Relaxed structures from a DFT study of an O vacancy near the interface of amorphous Al2O3 on amorphous InGaZn4O7

They can include metastable forms and reference structures, such as a clean host or a free molecule. Learned potentials proposed many of the starting structures, and made any amorphous part.

A periodic cell (Al104Ga22In22O309Zn88), relaxed in HSE06:
545
Lattice="11 11 0 -11 11 0 0 0 25.5228" pbc="T T T"
Zn 3.573 4.395 0.039
Al -7.357 12.345 0.019
Al 3.633 12.343 0.036
Zn 3.589 15.382 0.043
O -5.467 14.875 0.14
Zn 0.567 1.318 0.183
O -2.431 7.724 0.17
Zn 0.583 12.341 0.199
O 5.546 14.892 0.172
O -2.416 18.773 0.163
Al -0.286 4.57 0.347
Al -0.297 15.591 0.321
Zn 2.265 17.955 0.33
Zn 2.213 6.98 0.426
Zn -0.474 7.894 0.427
Zn -5.888 8.612 0.361
Zn 5.089 8.655 0.354
Zn -0.463 18.913 0.422
Ga -4.328 11.47 0.482
Ga 6.662 11.511 0.502
O -3.984 9.7 0.562
O 7.025 9.744 0.561
In -3.403 16.84 0.644
In -3.406 5.795 0.675
O -7.779 8.822 0.758
O 3.211 8.845 0.79
O -4.96 7.173 1.426
O 6.024 7.223 1.381
Zn -2.329 13.256 1.407
Zn 8.635 13.319 1.429
O 3.01 16.611 1.419
O 3.005 5.589 1.45
O -7.013 12.857 1.681
O 3.973 12.867 1.692
O -0.56 1.536 1.814
O -0.529 12.545 1.839
O -3.17 14.94 2.032
O -3.191 4.019 2.107
O -0.098 4.455 2.13
O 0.908 7.573 2.09
In -3.234 8.432 2.105
In 7.751 8.457 2.098
O -4.095 12.32 2.096
O 6.885 12.377 2.108
O -0.112 15.487 2.101
O 0.865 18.602 2.089
In -5.197 14.175 2.186
Zn 4.482 6.544 2.34
In 5.75 14.213 2.27
Zn -6.535 6.534 2.375
O -2.385 17.564 2.528
Zn 1.377 5.677 2.65
O -2.247 6.624 2.611
Zn -8.64 8.9 2.593
Zn 1.372 16.71 2.56
Zn 2.366 8.898 2.653
Zn -0.235 10.882 2.824
Zn 10.728 10.883 2.803
O -1.457 9.379 2.903
O -1.465 20.345 2.946
O -9.313 10.683 2.993
O 1.705 10.696 2.995
Ga -7.943 11.941 3.011
Ga 3.063 11.964 3.042
Zn 0.351 13.809 3.149
Zn 0.341 2.759 3.152
O -5.981 15.901 3.223
O 4.868 15.883 3.307
Zn -0.522 7.648 3.514
Zn -0.489 18.715 3.545
O -7.221 7.917 3.611
O 3.82 7.893 3.627
O -4.068 9.543 3.627
O 6.962 9.58 3.631
In -2.058 15.822 3.622
In -1.959 4.852 3.71
O 2.208 2.435 3.786
O -6.596 11.016 3.839
Zn -4.688 11.614 3.836
O 2.19 13.454 3.796
O 4.412 11.037 3.857
Zn 6.312 11.66 3.862
O -5.44 13.549 4.311
In 3.613 3.825 4.414
Zn 5.298 8.939 4.439
O 5.582 13.571 4.36
O 1.958 16.477 4.445
O 2.087 5.36 4.483
Zn -5.764 8.972 4.457
Ga -2.371 9.96 4.55
Ga 8.636 10.009 4.594
In 3.432 14.871 4.625
O -0.794 3.273 4.701
O -0.777 14.421 4.668
Zn -5.265 5.719 4.831
O 0.96 8.355 4.815
O -0.757 11.109 4.811
O 10.256 11.149 4.772
Zn -5.223 16.73 4.832
O 0.923 19.404 4.867
O -0.692 6.101 4.982
O -1.046 17.326 5.008
Zn 2.625 7.262 5.074
Zn 2.599 18.333 5.077
O -3.392 5.153 5.293
Zn -10.036 10.347 5.294
O -3.408 16.01 5.283
Zn 0.925 10.246 5.354
O -3.35 11.345 5.369
O 7.665 11.428 5.356
O -2.037 8.43 5.548
O -4.811 7.402 5.612
O 6.355 7.366 5.576
Zn 4.224 11.438 5.742
Zn -6.788 11.531 5.705
In 0.379 15.844 5.729
O -2.082 19.637 5.795
Zn -1.595 1.614 5.866
In 0.575 4.598 5.851
Ga -2.869 17.864 5.908
Ga -3.062 6.919 5.985
Zn -1.614 12.462 5.976
O -6.378 15.601 6.035
O 4.632 15.633 6.09
O 5.09 9.731 6.198
O -6.027 9.778 6.222
O 2.377 11.206 6.243
O -8.64 11.361 6.207
In -4.549 14.231 6.168
In 6.405 14.211 6.204
In -0.253 7.754 6.496
In -0.259 18.948 6.592
O 1.783 14.592 6.682
O 3.228 7.727 6.853
Zn -4.442 10.806 6.913
Zn 6.626 10.807 6.907
O 3.195 18.757 6.862
Zn 1.467 1.817 7.017
O 5.339 12.45 7.022
O -5.642 12.484 6.996
Zn 1.5 12.671 7.039
O -2.825 13.442 7.135
O 8.148 13.469 7.138
Zn 5.31 8.13 7.241
Zn -5.766 8.167 7.282
O 0.648 9.412 7.386
Zn -8.228 9.652 7.428
O 0.539 17.173 7.418
O 0.73 20.534 7.421
O 0.566 6.122 7.522
Zn 2.73 9.566 7.46
O -0.334 1.503 7.574
O -0.316 12.442 7.607
O -2.326 6.963 7.726
O -2.276 17.907 7.734
Zn 4.645 5.092 7.939
Zn 4.658 16.126 7.98
O -4.763 15.05 8.17
O 6.226 15.052 8.205
Zn 2.298 17.8 8.248
Zn 2.318 6.803 8.26
Ga 1.824 3.893 8.425
O -4.273 9.632 8.434
Zn -1.342 2.877 8.538
O 5.559 6.737 8.536
O 6.751 9.652 8.453
Ga 1.951 14.842 8.534
O -5.434 6.765 8.558
Zn 0.03 10.771 8.619
Zn -6.79 12.237 8.555
Zn 4.21 12.168 8.582
Zn -1.302 13.853 8.553
Zn 0.019 21.87 8.618
O -8.475 13.191 8.807
Zn -4.017 13.384 8.799
Zn 6.965 13.372 8.812
Zn -3.718 16.636 8.829
Zn -3.722 5.642 8.864
O 3.808 10.287 8.923
O -7.182 10.35 8.923
O 2.54 13.127 8.9
Zn -0.757 5.716 9.014
Zn -0.781 16.729 8.956
O 3.06 5.093 9.06
In 8.321 8.524 9.134
O 3.087 16.136 9.121
In -2.698 8.531 9.17
O -2.237 15.469 9.338
O -2.238 4.49 9.351
O 0.37 15.012 9.417
O 0.357 3.976 9.498
O -1.508 10.132 9.696
O 9.503 10.139 9.685
O 2.362 7.729 9.893
O -5.338 12.42 9.917
O 5.659 12.403 9.939
O 2.336 18.773 9.854
Zn 5.7 10.244 10.097
Zn -5.321 10.269 10.084
O -2.458 13.05 10.075
O 8.537 13.055 10.076
O 1.163 10.945 10.229
O -9.838 11.001 10.221
O -0.565 7.137 10.309
O -0.555 18.13 10.271
O -3.483 7.102 10.435
Zn -5.494 7.292 10.417
Zn 5.512 7.277 10.395
O -3.476 18.102 10.405
In -8.169 9.644 10.687
In 2.845 9.609 10.708
Ga -2.438 11.383 10.822
Ga 8.562 11.383 10.82
In -8.879 12.735 10.925
In 2.12 12.682 10.972
Ga -2.59 3.684 11.118
Ga 1.079 7.269 11.092
Ga -2.592 14.686 11.107
Ga 1.083 18.279 11.068
Zn 3.449 5.108 11.2
O -6.258 8.869 11.243
O 4.765 8.851 11.247
Zn 3.459 16.102 11.249
Zn 0.397 4.403 11.442
Zn -0.223 9.975 11.402
O -3.827 10.384 11.35
O 7.177 10.397 11.372
Ga -5.618 13.48 11.387
Ga 5.385 13.474 11.4
O -7.319 14.187 11.447
O -4.41 14.896 11.358
O 6.59 14.894 11.369
Zn 0.393 15.409 11.384
Zn -0.216 20.992 11.381
O 3.683 14.178 11.489
Zn -2.032 17.966 11.727
Zn -2.035 6.968 11.756
O -7.558 11.349 11.815
O 3.453 11.317 11.833
O -1.416 15.938 11.842
O -1.421 4.936 11.862
O 4.925 6.14 11.938
O -6.071 6.153 11.958
O 1.695 16.78 12.048
O 1.187 19.837 12.037
O 1.704 5.775 12.068
O 1.19 8.824 12.059
O 0.736 2.652 12.181
O -1.207 11.442 12.162
O 9.796 11.441 12.159
O 0.719 13.663 12.151
O -1.603 19.659 12.649
O -1.603 8.672 12.663
Zn -4.546 5.305 12.79
Zn -4.55 16.3 12.782
O -2.547 2.631 12.895
O -2.549 13.638 12.889
Zn 4.729 7.849 12.983
Zn -6.283 7.87 12.984
Zn -3.27 9.597 13.025
Zn 7.74 9.592 13.03
Ga -0.816 1.979 13.132
O -5.389 12.641 13.123
O 5.613 12.636 13.139
Ga -0.818 12.986 13.126
Al -6.907 11.545 13.412
Al 4.1 11.54 13.428
O -3.015 6.253 13.621
O -3.014 17.242 13.611
Zn 0.012 8.592 13.709
Zn 0.013 19.596 13.69
Zn -1.352 5.295 13.817
Zn -1.343 16.293 13.795
O 3.008 7.542 13.89
O 2.994 18.547 13.883
Al 2.01 6.076 14.039
Al 1.999 17.081 14.036
O -4.669 8.345 14.103
O 6.336 8.335 14.108
Ga -3.893 13.418 14.115
Ga 7.108 13.42 14.12
Zn 1.56 13.702 14.147
Zn -6.689 14.253 14.113
Zn 4.305 14.254 14.101
Zn 1.567 2.689 14.151
O 2.732 4.435 14.238
O 0.222 6.681 14.241
O 2.725 15.44 14.229
O 0.216 17.683 14.229
O -6.784 9.999 14.336
O 4.221 9.995 14.349
O -7.813 12.666 14.312
O 3.176 12.668 14.301
O -4.818 15.068 14.345
O 6.181 15.068 14.346
O 0.175 1.261 14.444
O -0.464 3.75 14.398
O 0.188 12.255 14.423
O -0.464 14.745 14.393
O 7.209 10.646 14.617
O -3.795 10.655 14.611
O 1.23 20.64 14.845
O 1.238 9.638 14.852
Al -3.448 7.332 14.981
Al -8.154 8.932 14.951
Al 2.853 8.926 14.957
Al -3.438 18.32 14.975
Al -5.219 9.778 15.256
Al 5.787 9.769 15.259
Al -10.639 11.01 15.573
Al 0.367 11.013 15.565
O -3.204 12.893 15.77
O 7.793 12.892 15.775
O -1.965 18.832 15.844
O -1.977 7.839 15.853
O 4.343 5.693 16.018
O 1.822 6.009 15.991
O -1.287 10.428 15.963
O 9.708 10.427 15.971
Al -2.876 11.184 15.986
Al 8.12 11.184 15.992
O 4.336 16.693 16.012
O 1.81 17.01 15.983
Al -0.235 3.783 16.114
Al 0.194 6.714 16.063
Al -0.239 14.786 16.111
Al 2.952 15.448 16.148
Al -5.107 15.78 16.065
Al 5.89 15.781 16.063
Al 0.18 17.719 16.053
Al 2.957 4.447 16.153
O -4.208 6.384 16.228
O 4.59 14.249 16.171
O -6.405 14.25 16.177
O -4.194 17.38 16.231
O 1.495 3.263 16.265
O 1.492 14.265 16.262
O -0.894 5.428 16.593
O -7.826 8.417 16.592
O 3.176 8.413 16.6
O -5.67 11.167 16.561
O 5.33 11.167 16.563
O -0.901 16.428 16.586
O -4.645 8.904 16.695
O 6.358 8.903 16.703
O -3.602 4.167 16.979
Al -1.272 8.969 16.972
O -3.605 15.162 16.982
Al -1.275 19.966 16.972
O 0.327 8.191 17.074
O -10.093 11.547 17.072
O 0.904 11.552 17.066
Al -6.156 12.785 17.122
Al 4.842 12.786 17.121
O 0.326 19.193 17.071
O -1.153 2.89 17.249
O -1.152 13.889 17.246
Al 3.511 6.495 17.415
Al 3.511 17.494 17.412
Al 1.623 2.006 17.536
Al 1.621 13.008 17.534
Al -3.035 13.542 17.525
Al 7.964 13.546 17.526
Al -2.449 16.367 17.546
Al -2.442 5.363 17.551
O -3.262 11.007 17.729
O 7.733 11.008 17.735
Al -4.579 7.456 17.789
Al 6.419 7.458 17.795
Al 1.918 8.65 17.842
Al 1.917 19.651 17.835
O 3.063 4.734 17.936
O -7.711 12.534 17.947
O 3.286 12.536 17.948
O 3.063 15.733 17.932
Al -4.916 10.243 17.976
Al 6.079 10.245 17.98
O -4.825 13.338 18.212
O 6.172 13.344 18.211
O -5.977 6.561 18.437
O 5.024 6.56 18.441
O -3.219 6.595 18.563
O 2.42 7.196 18.634
O -3.218 17.6 18.564
O 2.417 18.195 18.626
O -1.511 9.435 18.672
O -1.514 20.435 18.671
O -8.782 10.034 18.84
O 2.215 10.037 18.843
O 1.096 2.947 18.927
O 1.095 13.946 18.928
Al -0.798 3.076 19.105
O -1.827 4.577 19.103
O -5.007 8.818 19.074
O 5.984 8.821 19.08
O -2.204 12.898 19.084
O 8.794 12.9 19.085
Al -0.8 14.077 19.103
O -1.828 15.579 19.1
Al -2.054 11.139 19.239
Al 8.942 11.141 19.238
Al -7.667 11.335 19.249
O -5.907 11.127 19.323
O 5.089 11.134 19.324
Al 3.328 11.34 19.254
Al 2.514 4.188 19.491
Al 2.515 15.186 19.487
Al -5.255 14.101 19.723
Al 5.744 14.099 19.725
O -4.543 4.692 20.058
O 1.146 5.293 20.084
Al -5.803 5.932 20.077
Al 5.198 5.935 20.082
Al -0.989 8.509 20.066
O -7.05 14.111 20.102
O 3.948 14.108 20.106
O -4.543 15.694 20.056
O 1.146 16.29 20.076
O 0.737 19.412 20.148
Al -0.989 19.512 20.064
Al -2.815 5.628 20.155
O 0.737 8.41 20.153
Al -2.815 16.632 20.15
Al 2.04 6.957 20.345
O -0.318 11.249 20.265
O 10.68 11.253 20.262
Al 2.036 17.956 20.334
Al -9.814 10.147 20.422
Al 1.187 10.142 20.431
O -1.67 7.004 20.461
O -1.668 18.008 20.46
O 3.579 5.58 20.639
Al -5.942 8.639 20.566
Al 5.051 8.643 20.575
O -3.233 10.806 20.559
O 7.763 10.813 20.559
O 3.58 16.575 20.636
O -8.545 11.419 20.787
O 2.455 11.415 20.796
O -0.46 3.026 20.942
Al -4.885 11.343 20.856
Al 6.11 11.345 20.856
O -0.463 14.024 20.943
O -7.67 8.327 20.97
O 3.325 8.33 20.985
O -5.093 13.065 21.143
O 5.907 13.066 21.147
O -5.131 7.153 21.186
O 5.869 7.159 21.19
Al 0.582 4.352 21.43
Al 0.582 15.35 21.423
O -1.467 9.184 21.65
O -1.471 20.193 21.643
Al -0.244 1.426 21.667
O -5.686 9.982 21.655
O 5.311 9.989 21.659
Al -0.242 12.422 21.668
Al -6.743 13.631 21.843
Al 4.261 13.629 21.849
O 2.205 3.752 22.041
O -2.601 5.54 22.024
O 2.202 14.757 22.044
O -2.615 16.552 22.017
O 1.852 6.638 22.147
O 1.851 17.636 22.134
Al -1.952 7.288 22.189
Al -2.581 10.48 22.229
Al 8.418 10.494 22.225
Al -1.963 18.302 22.185
O -10.04 10.076 22.355
O 0.956 10.074 22.366
Al 3.298 5.33 22.508
O -1.749 12.117 22.526
O 9.247 12.132 22.525
Al 3.295 16.33 22.506
Al -8.64 11.318 22.577
Al 2.358 11.314 22.59
Al -8.003 8.062 22.738
Al 2.996 8.058 22.759
O -7.031 12.145 22.768
O 3.967 12.145 22.774
O -6.271 15.078 22.808
O 4.726 15.074 22.822
O 1.079 1.616 22.928
O 1.079 12.619 22.928
O -0.196 4.801 22.97
O -3.351 7.919 23.002
O 7.647 7.936 23.01
O -4.148 11.319 22.989
O 6.853 11.325 22.998
O -0.201 15.815 22.955
Al -5.009 7.205 23.077
Al 5.992 7.216 23.082
O -6.773 6.818 23.156
O 4.233 6.817 23.16
Al -2.026 4.58 23.348
O -0.543 7.484 23.27
Al -2.031 15.588 23.331
O -0.55 18.495 23.259
Al -0.371 9.299 23.372
Al -5.917 10.557 23.376
Al 5.082 10.566 23.383
O -3.424 14.377 23.391
O 7.571 14.38 23.398
Al -0.37 20.309 23.363
O -7.725 9.84 23.472
O 3.27 9.836 23.485
Al -3.086 12.656 23.54
Al 7.915 12.66 23.552
Al 0.83 17.357 23.64
Al 0.845 6.35 23.665
Al 1.66 3.262 23.771
Al 1.66 14.263 23.77
O -2.027 9.93 23.896
O 8.982 9.952 23.888
Al -4.94 15.215 23.983
Al 6.059 15.214 23.999
O 2.292 5.08 24.084
O -5.23 8.853 24.078
O 5.769 8.871 24.08
O 2.292 16.09 24.084
O -4.444 5.873 24.211
O 1.967 7.848 24.238
O -4.442 16.873 24.203
O 1.951 18.869 24.202
Al -3.285 8.862 24.547
Al 7.715 8.899 24.548
O -7.964 13.736 24.754
O 3.028 13.735 24.764
Al -8.86 9.566 24.989
Al 2.134 9.558 25.008
O 0.416 3.152 25.102
O -1.904 4.718 25.135
O 0.312 9.518 25.081
O -5.931 11.401 25.072
O 5.064 11.413 25.081
O 0.403 14.163 25.091
O -1.906 15.755 25.107
O 0.319 20.54 25.07
O -2.968 12.462 25.261
O 8.03 12.492 25.277
O 0.351 6.14 25.422
O 0.362 17.158 25.408
O -8.8 11.315 25.483
O 2.189 11.318 25.472
